Relaxed surfaces of Y4As3S (I4/mmm)

Miller indices refer to the conventional cell with roughly a = 5.8 Å, c = 11.5 Å. A slab's termination, or an adsorbate's site, needn't be the most stable one. Unless it was free, the lattice is the bulk crystal's, which may come from another functional.

A (001) slab (9 As, 3 S and 12 Y atoms), relaxed in r2SCAN with the first 8 atoms held:
24
Lattice="5.7559 0 0 0 5.7559 0 0 0 29.675" pbc="T T F"
Y 0 0 13.406
As 2.878 0 13.402
As 0 2.878 13.402
Y 2.878 2.878 13.399
As 0 0 16.276
Y 2.878 0 16.276
Y 0 2.878 16.276
S 2.878 2.878 16.276
As 2.878 0 7.586
As 0 2.878 7.586
Y 2.878 2.878 7.745
Y 0 0 7.782
S 0 0 10.529
Y 2.878 0 10.527
Y 0 2.878 10.527
As 2.878 2.878 10.539
Y 0 0 19.132
As 2.878 0 19.147
As 0 2.878 19.147
Y 2.878 2.878 19.148
Y 2.878 0 21.894
Y 0 2.878 21.894
S 0 0 22.012
As 2.878 2.878 22.212

A (301) slab (36 As, 12 S and 48 Y atoms), relaxed in r2SCAN:
96
Lattice="5.7559 0 0 0 34.9685 0 0 0 26.6549" pbc="T T F"
S 2.878 0.666 7.647
Y 0 0.763 7.828
As 2.878 20.982 7.894
As 0 3.439 7.988
Y 0 21.115 8.132
Y 2.878 3.392 8.251
As 2.878 6.226 8.497
As 0 23.819 8.498
Y 0 6.215 8.745
Y 2.878 23.718 8.705
As 0 9.065 8.936
As 2.878 26.597 8.948
Y 2.878 8.994 9.203
Y 0 26.554 9.223
S 2.878 11.801 9.609
Y 0 11.78 9.729
S 0 29.324 9.678
Y 2.878 29.292 9.794
As 0 14.606 9.899
As 2.878 32.098 9.953
Y 2.878 14.579 10.165
Y 0 32.028 10.261
As 2.878 17.394 10.401
Y 2.878 34.936 10.399
As 0 34.934 10.452
Y 0 17.348 10.643
Y 2.878 20.232 10.711
As 0 20.283 10.814
Y 0 2.868 10.946
As 2.878 2.845 10.964
S 0 5.692 11.421
Y 2.878 5.693 11.402
Y 0 23.178 11.369
S 2.878 23.178 11.376
Y 0 8.512 11.897
As 2.878 8.505 11.93
As 0 25.997 11.937
Y 2.878 26.018 11.904
As 0 11.327 12.444
Y 2.878 11.325 12.439
Y 0 28.825 12.51
As 2.878 28.832 12.504
Y 0 14.16 12.874
As 2.878 14.162 12.906
Y 2.878 31.667 12.941
As 0 31.665 13.018
Y 2.878 16.995 13.315
Y 0 34.51 13.34
S 2.878 34.515 13.295
S 0 16.99 13.36
As 2.878 19.84 13.637
As 0 2.375 13.749
Y 0 19.838 13.714
Y 2.878 2.377 13.781
Y 2.878 22.68 14.145
Y 0 5.212 14.216
As 2.878 5.209 14.21
As 0 22.673 14.151
As 0 8.032 14.724
As 2.878 25.508 14.717
Y 2.878 8.024 14.758
Y 0 25.487 14.75
S 2.878 10.845 15.234
Y 0 10.844 15.253
S 0 28.328 15.278
Y 2.878 28.327 15.286
As 0 13.691 15.691
Y 2.878 13.669 15.709
As 2.878 31.222 15.84
Y 0 31.273 15.943
Y 2.878 34.157 16.012
As 2.878 16.572 16.203
Y 0 16.569 16.256
As 0 34.111 16.254
Y 2.878 19.477 16.394
Y 0 1.958 16.489
As 0 19.407 16.702
As 2.878 1.931 16.756
Y 2.878 4.757 16.926
Y 0 22.213 16.861
S 0 4.736 17.046
S 2.878 22.182 16.976
Y 2.878 24.952 17.432
Y 0 7.543 17.452
As 2.878 7.472 17.719
As 0 24.909 17.707
Y 2.878 10.322 17.91
Y 0 27.787 17.95
As 0 10.31 18.158
As 2.878 27.686 18.157
Y 0 13.145 18.404
Y 2.878 30.39 18.523
As 2.878 13.098 18.666
Y 2.878 15.774 18.827
As 0 30.524 18.761
S 0 15.871 19.008

A (301) slab (18 As, 6 S and 24 Y atoms), relaxed in r2SCAN with the first 20 atoms held:
48
Lattice="5.7559 0 0 -2.878 17.4842 0 0 0 26.1817" pbc="T T F"
Y 0 10.867 10.962
S 2.878 10.867 10.962
As 0 13.702 11.435
Y 2.878 13.705 11.436
Y 0 16.537 11.908
As 2.878 16.537 11.908
Y 0 1.884 12.381
As 2.878 1.888 12.381
S 0 4.723 12.854
Y 2.878 4.723 12.854
Y 0 7.561 13.328
As 2.878 7.558 13.327
As 0 10.393 13.801
Y 2.878 10.393 13.801
Y 0 13.224 14.273
As 2.878 13.228 14.274
S 0 16.063 14.747
Y 2.878 16.063 14.747
As 0 1.414 15.22
Y 2.878 1.417 15.22
As 2.878 8.645 7.511
Y 0 8.783 7.735
As 0 11.481 8.074
Y 2.878 11.386 8.275
As 2.878 14.267 8.462
Y 0 14.232 8.72
S 0 17.026 9.09
Y 2.878 17 9.205
As 0 2.346 9.396
Y 2.878 2.327 9.657
As 2.878 5.136 9.955
Y 0 5.085 10.167
Y 2.878 7.957 10.348
As 0 7.998 10.435
As 2.878 4.3 15.744
Y 0 4.292 15.798
Y 2.878 7.197 16.054
As 0 7.133 16.328
Y 0 9.96 16.503
S 2.878 9.935 16.619
Y 2.878 12.763 17
As 0 12.686 17.26
Y 0 15.536 17.417
As 2.878 15.526 17.661
Y 0 0.869 17.927
As 2.878 0.819 18.183
Y 2.878 3.489 18.365
S 0 3.586 18.547

A (001) slab (6 As, 2 S and 8 Y atoms), relaxed in RPBE with the first 8 atoms held:
16
Lattice="5.8092 0 0 0 5.8092 0 0 0 24.0037" pbc="T T F"
As 0 0 6.183
S 2.905 2.905 6.392
Y 2.905 0 6.535
Y 0 2.905 6.535
Y 0 0 9.298
As 2.905 0 9.301
As 0 2.905 9.301
Y 2.905 2.905 9.303
S 0 0 12.169
Y 2.905 0 12.21
Y 0 2.905 12.21
As 2.905 2.905 12.175
Y 0 0 14.925
Y 2.905 2.905 14.988
As 2.905 0 15.183
As 0 2.905 15.183

A (001) slab with H added as an adsorbate (6 As, 1 H, 2 S and 8 Y atoms), relaxed in RPBE with the first 8 atoms held:
17
Lattice="5.8092 0 0 0 5.8092 0 0 0 24.0037" pbc="T T F"
As 2.905 0 6.316
As 0 2.905 6.316
Y 2.905 2.905 6.498
Y 0 0 6.557
S 0 0 9.303
Y 2.905 0 9.303
Y 0 2.905 9.303
As 2.905 2.905 9.303
As 2.869 0.026 12.206
As 0.026 2.869 12.206
Y 2.921 2.921 12.212
Y 5.784 5.784 12.243
S 3.039 3.039 14.939
Y 2.724 0.176 15.11
Y 0.176 2.724 15.11
As 5.612 5.612 15.122
H 1.466 1.466 16.425

A (001) slab with H added as an adsorbate (6 As, 1 H, 2 S and 8 Y atoms), relaxed in RPBE with the first 8 atoms held:
17
Lattice="5.8092 0 0 0 5.8092 0 0 0 24.0037" pbc="T T F"
As 2.905 0 6.316
As 0 2.905 6.316
Y 2.905 2.905 6.498
Y 0 0 6.557
S 0 0 9.303
Y 2.905 0 9.303
Y 0 2.905 9.303
As 2.905 2.905 9.303
As 2.902 0 12.211
As 0 2.905 12.194
Y 2.902 2.905 12.227
Y 5.807 0 12.265
Y 2.899 0 15.036
S 2.904 2.905 15.066
As 5.802 0 15.204
Y 5.803 2.905 15.307
H 0.074 2.905 17.293

A (001) slab with OH added as an adsorbate (6 As, 1 H, 1 O, 2 S and 8 Y atoms), relaxed in RPBE with the first 8 atoms held:
18
Lattice="5.8092 0 0 0 5.8092 0 0 0 24.0037" pbc="T T F"
As 2.905 0 6.316
As 0 2.905 6.316
Y 2.905 2.905 6.498
Y 0 0 6.557
S 0 0 9.303
Y 2.905 0 9.303
Y 0 2.905 9.303
As 2.905 2.905 9.303
As 2.905 0 12.207
As 0 2.905 12.194
Y 2.905 2.905 12.228
Y 0 0 12.258
Y 0.001 2.905 14.989
S 2.905 2.905 15.07
As 0.001 0 15.176
Y 2.905 0 15.488
O 2.901 0 17.498
H 2.876 0 18.459

A (001) slab with OH added as an adsorbate (6 As, 1 H, 1 O, 2 S and 8 Y atoms), relaxed in RPBE with the first 8 atoms held:
18
Lattice="5.8092 0 0 0 5.8092 0 0 0 24.0037" pbc="T T F"
As 0 0 6.183
S 2.905 2.905 6.392
Y 2.905 0 6.535
Y 0 2.905 6.535
Y 0 0 9.298
As 2.905 0 9.301
As 0 2.905 9.301
Y 2.905 2.905 9.303
S 0.002 0 12.096
As 2.907 2.905 12.186
Y 2.907 0 12.297
Y 0.002 2.905 12.297
Y 2.909 2.905 15.058
As 2.909 0 15.152
As 0.004 2.905 15.152
Y 0.003 0 15.803
O 0.003 0 17.803
H 5.797 0 18.765

A (001) slab (6 As, 2 S and 8 Y atoms), relaxed in RPBE with the first 8 atoms held:
16
Lattice="5.8092 0 0 0 5.8092 0 0 0 24.0037" pbc="T T F"
As 2.905 0 6.316
As 0 2.905 6.316
Y 2.905 2.905 6.498
Y 0 0 6.557
S 0 0 9.303
Y 2.905 0 9.303
Y 0 2.905 9.303
As 2.905 2.905 9.303
Y 0 0 12.208
As 2.905 0 12.186
As 0 2.905 12.187
Y 2.905 2.905 12.192
Y 2.905 0 14.954
Y 0.001 2.905 14.954
S 2.905 2.905 15.098
As 0.001 0 15.317

A (001) slab with N added as an adsorbate (6 As, 1 N, 2 S and 8 Y atoms), relaxed in RPBE with the first 8 atoms held:
17
Lattice="5.8092 0 0 0 5.8092 0 0 0 24.0037" pbc="T T F"
As 2.905 0 6.316
As 0 2.905 6.316
Y 2.905 2.905 6.498
Y 0 0 6.557
S 0 0 9.303
Y 2.905 0 9.303
Y 0 2.905 9.303
As 2.905 2.905 9.303
As 2.924 0.02 12.202
Y 2.882 2.927 12.23
As 5.789 2.885 12.202
Y 0.011 5.798 12.217
S 2.78 3.029 14.992
Y 3.125 0.105 15.133
Y 5.704 2.684 15.133
As 0.222 5.587 15.315
N 4.817 0.992 16.159

A (001) slab with N added as an adsorbate (6 As, 1 N, 2 S and 8 Y atoms), relaxed in RPBE with the first 8 atoms held:
17
Lattice="5.8092 0 0 0 5.8092 0 0 0 24.0037" pbc="T T F"
As 0 0 6.183
S 2.905 2.905 6.392
Y 2.905 0 6.535
Y 0 2.905 6.535
Y 0 0 9.298
As 2.905 0 9.301
As 0 2.905 9.301
Y 2.905 2.905 9.303
Y 0 2.895 12.225
As 2.918 2.927 12.184
S 5.785 5.793 12.16
Y 2.877 0.02 12.26
As 2.762 0.136 15.045
Y 5.675 5.589 15.141
As 0.209 2.71 15.22
Y 3.123 3.032 15.166
N 4.865 3.869 16.197
